Relaxed structures from a DFT study of SnI4 adsorbed on α-cristobalite SiO2(101) with 4.9 single silanols per nm²

They can include metastable forms and reference structures, such as a clean host or a free molecule. Learned potentials proposed many of the starting structures, and made any amorphous part.

A slab (H16I4O64Si32Sn), relaxed in r2SCAN+rVV10 with the first 40 atoms held:
117
Lattice="12.8567 0 0 -2.0524 12.6918 0 0 0 29" pbc="T T F"
H 7.08 2.814 5
H 3.353 5.987 5
H -0.375 9.16 5
H 8.755 12.333 5
H 1.73 0.184 5.474
H 10.859 3.357 5.474
H 7.132 6.53 5.474
H 3.405 9.703 5.474
O 5.86 1.102 6.332
O 2.133 4.275 6.332
O 11.262 7.448 6.332
O 7.535 10.621 6.332
Si 6.589 2.542 6.355
Si 2.862 5.715 6.355
Si -0.866 8.888 6.355
Si 8.264 12.061 6.355
Si 2.254 0.294 6.843
O 9.267 0.518 6.773
Si 11.383 3.467 6.843
O 5.539 3.691 6.773
Si 7.656 6.64 6.843
O 1.812 6.864 6.773
Si 3.929 9.813 6.843
O 10.941 10.037 6.773
O 0 2.816 6.898
O 9.129 5.989 6.898
O 5.402 9.162 6.898
O 1.675 12.335 6.898
Si 5.232 0.017 7.345
O 2.383 1.84 7.29
Si 1.505 3.19 7.345
O 11.512 5.013 7.29
Si 10.634 6.363 7.345
O 7.785 8.186 7.29
Si 6.907 9.536 7.345
O 4.058 11.358 7.29
O 7.806 2.577 7.414
O 4.078 5.75 7.414
O 0.351 8.923 7.414
O 9.48 12.096 7.414
Si 9.103 1.72 7.847
Si 10.775 11.24 7.85
O 10.41 2.67 7.865
Si 5.379 4.893 7.853
O 6.681 5.848 7.862
Si 1.649 8.065 7.857
O 2.953 9.018 7.864
O -0.771 12.187 7.866
O 5.27 0.62 8.842
O 1.543 3.798 8.84
O 10.684 7.006 8.82
O 6.93 10.17 8.827
O 8.873 1.155 9.339
O 10.53 10.693 9.349
O 5.2 4.324 9.353
O 1.447 7.514 9.365
O 9.261 5.274 10.185
Si 10.016 6.705 10.25
O 5.471 8.487 10.22
Si 4.64 0.367 10.303
O 0.147 2.089 10.267
Si 0.919 3.515 10.299
Si 6.268 9.897 10.269
O 1.784 11.649 10.292
O 3.629 1.579 10.64
O -0.122 4.705 10.641
O 8.965 7.879 10.592
O 5.261 11.101 10.635
Si 9.411 1.334 10.853
Si 5.692 4.529 10.884
Si 1.922 7.681 10.906
Si 11.034 10.821 10.879
O 10.879 0.684 10.982
O -0.345 10.189 11
O 7.171 3.921 11.106
O 3.401 7.077 11.111
O 9.55 2.889 11.273
Si 8.722 4.272 11.347
O 5.796 6.094 11.275
O 5.798 0.363 11.431
Si 12.396 1.068 11.371
O 2.079 3.539 11.422
O 11.172 6.714 11.381
Si 4.944 7.461 11.366
O 2.006 9.232 11.362
O 7.434 9.872 11.388
Si 1.168 10.613 11.368
O -1.704 12.357 11.384
Si 8.742 8.994 11.744
O 8.392 0.561 11.834
Si 3.42 2.703 11.792
O 4.657 3.744 11.836
Si -0.37 5.848 11.758
O 0.891 6.858 11.846
O 10.019 9.986 11.82
Si 5.091 12.227 11.792
O 12.504 1.839 12.8
O 8.944 5.002 12.792
O 5.113 8.167 12.825
O 1.284 11.386 12.801
H 9.842 4.946 13.149
O 3.235 1.994 13.235
O -0.724 5.152 13.189
H 8.683 7.317 13.218
H 6.009 8.19 13.187
O 8.425 8.246 13.156
H 3.395 1.043 13.265
H -0.369 4.267 13.335
H 4.694 10.641 13.313
O 5.019 11.545 13.259
H 0.014 1.364 13.557
H 0.909 10.946 13.572
I 8.214 11.592 14.568
I -0.977 8.873 14.666
I 1.34 0.335 15.684
Sn 10.486 10.894 15.777
I 10.008 10.25 18.328

A slab (H16I4O64Si32Sn), relaxed in r2SCAN+rVV10 with the first 40 atoms held:
117
Lattice="12.8567 0 0 -2.0524 12.6918 0 0 0 29" pbc="T T F"
H 7.08 2.814 5
H 3.353 5.987 5
H -0.375 9.16 5
H 8.755 12.333 5
H 1.73 0.184 5.474
H 10.859 3.357 5.474
H 7.132 6.53 5.474
H 3.405 9.703 5.474
O 5.86 1.102 6.332
O 2.133 4.275 6.332
O 11.262 7.448 6.332
O 7.535 10.621 6.332
Si 6.589 2.542 6.355
Si 2.862 5.715 6.355
Si -0.866 8.888 6.355
Si 8.264 12.061 6.355
Si 2.254 0.294 6.843
O 9.267 0.518 6.773
Si 11.383 3.467 6.843
O 5.539 3.691 6.773
Si 7.656 6.64 6.843
O 1.812 6.864 6.773
Si 3.929 9.813 6.843
O 10.941 10.037 6.773
O 0 2.816 6.898
O 9.129 5.989 6.898
O 5.402 9.162 6.898
O 1.675 12.335 6.898
Si 5.232 0.017 7.345
O 2.383 1.84 7.29
Si 1.505 3.19 7.345
O 11.512 5.013 7.29
Si 10.634 6.363 7.345
O 7.785 8.186 7.29
Si 6.907 9.536 7.345
O 4.058 11.358 7.29
O 7.806 2.577 7.414
O 4.078 5.75 7.414
O 0.351 8.923 7.414
O 9.48 12.096 7.414
Si 5.373 4.891 7.849
Si 9.104 1.72 7.852
O 10.408 2.673 7.866
O 6.681 5.84 7.867
Si 1.653 8.066 7.852
O 2.954 9.022 7.863
Si 10.78 11.238 7.854
O -0.774 12.193 7.864
O 5.269 0.664 8.819
O 1.523 3.823 8.829
O 10.658 6.968 8.842
O 6.938 10.174 8.825
O 5.127 4.316 9.338
O 8.896 1.16 9.352
O 1.48 7.5 9.354
O 10.592 10.672 9.357
Si 4.591 0.389 10.249
O 5.548 8.444 10.225
O 1.754 11.665 10.195
O 0.083 2.158 10.257
Si 0.873 3.574 10.283
O 9.235 5.307 10.307
Si 10.031 6.718 10.307
Si 6.283 9.887 10.265
O 3.567 1.585 10.593
O -0.135 4.783 10.638
O 9.014 7.931 10.64
O 5.227 11.058 10.613
Si 9.376 1.32 10.89
Si 5.651 4.476 10.858
Si 1.971 7.713 10.884
Si 11.077 10.875 10.891
O 7.12 3.826 10.988
O 10.857 0.718 11.085
O 3.443 7.096 11.118
O -0.305 10.264 11.122
O 5.795 6.028 11.283
O 2.088 9.279 11.265
O -1.67 12.437 11.286
O 5.749 0.387 11.378
Si 12.39 1.116 11.377
O 9.469 2.868 11.354
O 2.046 3.571 11.398
Si 8.63 4.251 11.374
O 11.192 6.735 11.429
Si 4.996 7.429 11.372
O 7.447 9.925 11.389
Si 1.241 10.647 11.354
Si 5.004 12.2 11.742
O 8.343 0.484 11.813
Si 3.354 2.694 11.755
O 4.636 3.683 11.84
Si -0.314 5.91 11.797
O 0.923 6.946 11.835
Si 8.772 9.075 11.759
O 10.034 10.083 11.843
O 12.516 1.8 12.848
O 8.751 4.998 12.816
O 5.225 8.127 12.827
O 1.458 11.374 12.801
H 3.279 1.019 13.234
H 0.545 1.877 13.224
O 3.06 1.957 13.174
H 6.129 8.095 13.169
O 8.425 8.393 13.199
H 2.353 11.312 13.163
O 4.637 11.496 13.165
H 12.036 4.365 13.325
O -0.412 5.235 13.261
H 5.036 10.638 13.349
H 8.872 7.566 13.411
H 8.501 4.486 13.593
I 6.761 2.273 14.544
I 8.056 11.911 14.723
Sn 8.944 1.355 15.833
I 10.668 3.415 15.873
I 8.225 0.739 18.335

A slab (H16I4O64Si32Sn), relaxed in r2SCAN+rVV10 with the first 40 atoms held:
117
Lattice="12.8567 0 0 -2.0524 12.6918 0 0 0 29" pbc="T T F"
H 7.08 2.814 5
H 3.353 5.987 5
H -0.375 9.16 5
H 8.755 12.333 5
H 1.73 0.184 5.474
H 10.859 3.357 5.474
H 7.132 6.53 5.474
H 3.405 9.703 5.474
O 5.86 1.102 6.332
O 2.133 4.275 6.332
O 11.262 7.448 6.332
O 7.535 10.621 6.332
Si 6.589 2.542 6.355
Si 2.862 5.715 6.355
Si -0.866 8.888 6.355
Si 8.264 12.061 6.355
Si 2.254 0.294 6.843
O 9.267 0.518 6.773
Si 11.383 3.467 6.843
O 5.539 3.691 6.773
Si 7.656 6.64 6.843
O 1.812 6.864 6.773
Si 3.929 9.813 6.843
O 10.941 10.037 6.773
O 0 2.816 6.898
O 9.129 5.989 6.898
O 5.402 9.162 6.898
O 1.675 12.335 6.898
Si 5.232 0.017 7.345
O 2.383 1.84 7.29
Si 1.505 3.19 7.345
O 11.512 5.013 7.29
Si 10.634 6.363 7.345
O 7.785 8.186 7.29
Si 6.907 9.536 7.345
O 4.058 11.358 7.29
O 7.806 2.577 7.414
O 4.078 5.75 7.414
O 0.351 8.923 7.414
O 9.48 12.096 7.414
Si 5.373 4.891 7.849
Si 9.104 1.72 7.852
O 10.408 2.673 7.865
O 6.681 5.841 7.866
Si 1.653 8.066 7.852
O 2.954 9.022 7.862
Si 10.78 11.239 7.854
O -0.774 12.193 7.863
O 5.269 0.663 8.819
O 1.523 3.822 8.829
O 10.658 6.968 8.842
O 6.939 10.174 8.825
O 5.128 4.318 9.339
O 8.895 1.164 9.355
O 1.478 7.501 9.354
O 10.592 10.673 9.358
Si 4.59 0.39 10.249
O 5.543 8.447 10.224
O 1.749 11.669 10.195
O 0.079 2.16 10.257
Si 0.871 3.575 10.282
O 9.23 5.307 10.302
Si 10.029 6.719 10.304
Si 6.281 9.888 10.264
O 3.568 1.587 10.593
O -0.135 4.785 10.633
O 9.012 7.932 10.638
O 5.227 11.061 10.609
Si 9.372 1.324 10.893
Si 5.648 4.48 10.861
Si 1.967 7.715 10.884
Si 11.074 10.877 10.892
O 7.118 3.832 10.994
O 10.853 0.723 11.089
O 3.439 7.1 11.121
O -0.309 10.268 11.126
O 5.791 6.032 11.285
O 2.084 9.281 11.265
O -1.675 12.439 11.288
O 5.747 0.385 11.379
Si 12.387 1.12 11.378
O 9.463 2.871 11.362
O 2.042 3.571 11.398
Si 8.629 4.256 11.375
O 11.188 6.734 11.427
Si 4.992 7.433 11.372
O 7.444 9.925 11.389
Si 1.238 10.65 11.356
Si 5.002 12.199 11.741
O 8.339 0.486 11.814
Si 3.352 2.696 11.755
O 4.632 3.687 11.84
Si -0.317 5.91 11.794
O 0.918 6.949 11.835
Si 8.769 9.073 11.758
O 10.03 10.083 11.843
O 12.516 1.806 12.848
O 8.755 5.015 12.811
O 5.223 8.135 12.826
O 1.458 11.377 12.802
H 3.279 1.02 13.234
H 0.545 1.879 13.225
O 3.059 1.958 13.174
H 6.126 8.097 13.169
O 8.424 8.387 13.196
H 2.355 11.318 13.161
O 4.639 11.487 13.162
H 12.047 4.354 13.315
O -0.413 5.23 13.257
H 5.019 10.616 13.328
H 8.861 7.553 13.398
H 8.556 4.503 13.602
I 6.736 2.272 14.524
I 8.056 11.925 14.712
Sn 8.924 1.366 15.807
I 10.641 3.435 15.837
I 8.223 0.759 18.317

A slab (H16I4O64Si32Sn), relaxed in r2SCAN+rVV10 with the first 40 atoms held:
117
Lattice="12.8567 0 0 -2.0524 12.6918 0 0 0 29" pbc="T T F"
H 7.08 2.814 5
H 3.353 5.987 5
H -0.375 9.16 5
H 8.755 12.333 5
H 1.73 0.184 5.474
H 10.859 3.357 5.474
H 7.132 6.53 5.474
H 3.405 9.703 5.474
O 5.86 1.102 6.332
O 2.133 4.275 6.332
O 11.262 7.448 6.332
O 7.535 10.621 6.332
Si 6.589 2.542 6.355
Si 2.862 5.715 6.355
Si -0.866 8.888 6.355
Si 8.264 12.061 6.355
Si 2.254 0.294 6.843
O 9.267 0.518 6.773
Si 11.383 3.467 6.843
O 5.539 3.691 6.773
Si 7.656 6.64 6.843
O 1.812 6.864 6.773
Si 3.929 9.813 6.843
O 10.941 10.037 6.773
O 0 2.816 6.898
O 9.129 5.989 6.898
O 5.402 9.162 6.898
O 1.675 12.335 6.898
Si 5.232 0.017 7.345
O 2.383 1.84 7.29
Si 1.505 3.19 7.345
O 11.512 5.013 7.29
Si 10.634 6.363 7.345
O 7.785 8.186 7.29
Si 6.907 9.536 7.345
O 4.058 11.358 7.29
O 7.806 2.577 7.414
O 4.078 5.75 7.414
O 0.351 8.923 7.414
O 9.48 12.096 7.414
Si 9.107 1.72 7.853
O 10.408 2.675 7.864
Si 5.378 4.891 7.853
O 6.679 5.848 7.863
Si 1.65 8.064 7.853
O 2.952 9.02 7.864
Si 10.781 11.239 7.852
O -0.775 12.195 7.863
O 5.249 0.655 8.825
O 1.524 3.833 8.823
O 10.665 7.011 8.818
O 6.897 10.168 8.831
O 5.19 4.309 9.348
O 1.449 7.486 9.349
O 8.926 1.159 9.358
O 10.598 10.667 9.351
O 9.181 5.355 10.214
Si 9.974 6.768 10.248
Si 4.575 0.422 10.268
O 0.073 2.176 10.25
Si 0.852 3.596 10.265
O 5.431 8.547 10.297
Si 6.236 9.951 10.285
O 1.739 11.696 10.258
O 3.559 1.635 10.593
O -0.168 4.804 10.594
O 8.954 7.978 10.564
O 5.253 11.184 10.632
Si 9.399 1.388 10.891
Si 5.659 4.533 10.883
Si 1.922 7.695 10.885
Si 11.068 10.876 10.887
O 7.132 3.928 11.14
O 3.384 7.066 11.128
O -0.319 10.269 11.144
O 10.863 0.771 11.159
O 5.776 6.102 11.238
O 9.519 2.955 11.263
O 2.053 9.261 11.253
O -1.679 12.441 11.268
O 5.732 0.454 11.397
Si 12.415 1.135 11.39
O 2.013 3.624 11.393
Si 8.675 4.327 11.367
O 11.122 6.781 11.386
Si 4.922 7.465 11.402
O 7.418 9.96 11.389
Si 1.229 10.642 11.387
Si 3.333 2.757 11.743
Si -0.409 5.924 11.742
Si 8.738 9.092 11.72
O 8.342 0.621 11.846
O 4.608 3.749 11.832
O 0.855 6.928 11.835
O 10.01 10.082 11.817
Si 5.016 12.317 11.769
O 8.897 5.042 12.817
O -0.208 1.817 12.852
O 5.094 8.076 12.894
O 1.457 11.304 12.857
O 8.431 8.339 13.136
H 0.696 1.768 13.194
O 2.978 2.037 13.16
H 9.797 5 13.172
O -0.759 5.2 13.158
H 8.712 7.418 13.216
H 2.348 11.222 13.223
O 4.666 11.661 13.213
H -0.372 4.334 13.329
H 5.975 8.063 13.285
H 3.406 1.199 13.36
H 5.333 11.128 13.656
I 8.21 11.665 14.611
I 11.455 8.592 14.971
Sn 9.188 9.579 16.005
I 7.299 7.697 16.344
I 9.794 10.522 18.446
